Relaxed crystal structures

Sc5CN4 (I4/m), relaxed in r2SCAN:
{"group": "I4/m", "cell": {"a": 7.188, "c": 4.508}, "sites": [["Sc", "2a", 0, 0, 0], ["Sc", "8h", 0.1954, 0.3963, 0], ["C", "2b", 0, 0, 0.5], ["N", "8h", 0.0993, 0.6993, 0]]}

Hf5CN4 (I4/m), relaxed in r2SCAN:
{"group": "I4/m", "cell": {"a": 7.196, "c": 4.548}, "sites": [["Hf", "2a", 0, 0, 0], ["Hf", "8h", 0.2035, 0.4028, 0], ["C", "2b", 0, 0, 0.5], ["N", "8h", 0.1003, 0.6994, 0]]}

Ta5CN4 (Amm2), relaxed in r2SCAN:
{"group": "Amm2", "cell": {"a": 2.876, "b": 14.785, "c": 5.121}, "sites": [["Ta", "2a", 0, 0, 0], ["Ta", "4d", 0, 0.1999, -0.0012], ["Ta", "4d", 0, 0.3999, -0.0026], ["C", "2b", 0.5, 0, 0.3324], ["N", "4e", 0.5, 0.2011, 0.3301], ["N", "4e", 0.5, 0.3987, 0.3334]]}

Lu5CN4 (I4/m), relaxed in r2SCAN:
{"group": "I4/m", "cell": {"a": 7.551, "c": 4.733}, "sites": [["Lu", "2a", 0, 0, 0], ["Lu", "8h", 0.1961, 0.3967, 0], ["C", "2b", 0, 0, 0.5], ["N", "8h", 0.099, 0.6992, 0]]}

InGa5N4 (P3m1), relaxed in r2SCAN:
{"group": "P3m1", "cell": {"a": 3.192, "c": 15.427}, "sites": [["Ga", "1a", 0, 0, 0], ["N", "1a", 0, 0, 0.1283], ["Ga", "1b", "1/3", "2/3", 0.1692], ["N", "1b", "1/3", "2/3", 0.2959], ["Ga", "1a", 0, 0, 0.3372], ["N", "1a", 0, 0, 0.4639], ["Ga", "1b", "1/3", "2/3", 0.5051], ["N", "1b", "1/3", "2/3", 0.6325], ["Ga", "1c", "2/3", "1/3", 0.6751], ["In", "1c", "2/3", "1/3", 0.8522]]}

Lu5CN4 (I4/mmm), relaxed in r2SCAN:
{"group": "I4/mmm", "cell": {"a": 3.365, "c": 23.864}, "sites": [["Lu", "2a", 0, 0, 0], ["Lu", "4e", 0, 0, 0.2003], ["Lu", "4e", 0, 0, 0.3982], ["C", "2b", 0, 0, 0.5], ["N", "4e", 0, 0, 0.1023], ["N", "4e", 0, 0, 0.2993]]}

LiZn5N4 (P-42m), relaxed in r2SCAN:
{"group": "P-42m", "cell": {"a": 4.828, "c": 4.854}, "sites": [["Li", "1a", 0, 0, 0], ["Zn", "1d", 0.5, 0.5, 0], ["Zn", "2e", 0.5, 0, 0], ["Zn", "1b", 0.5, 0.5, 0.5], ["Zn", "1c", 0, 0, 0.5], ["N", "4n", 0.2485, 0.2485, 0.2395]]}

GeTa5N4 (P-6m2), relaxed in r2SCAN:
{"group": "P-6m2", "cell": {"a": 2.957, "c": 15.73}, "sites": [["Ta", "2g", 0, 0, 0.1333], ["Ta", "2g", 0, 0, 0.317], ["Ta", "1b", 0, 0, 0.5], ["Ge", "1c", "1/3", "2/3", 0], ["N", "2h", "1/3", "2/3", 0.2268], ["N", "2h", "1/3", "2/3", 0.4085]]}

Y5CN4 (I4/mmm), relaxed in r2SCAN:
{"group": "I4/mmm", "cell": {"a": 3.483, "c": 24.757}, "sites": [["Y", "2a", 0, 0, 0], ["Y", "4e", 0, 0, 0.2005], ["Y", "4e", 0, 0, 0.3974], ["C", "2b", 0, 0, 0.5], ["N", "4e", 0, 0, 0.1027], ["N", "4e", 0, 0, 0.2992]]}
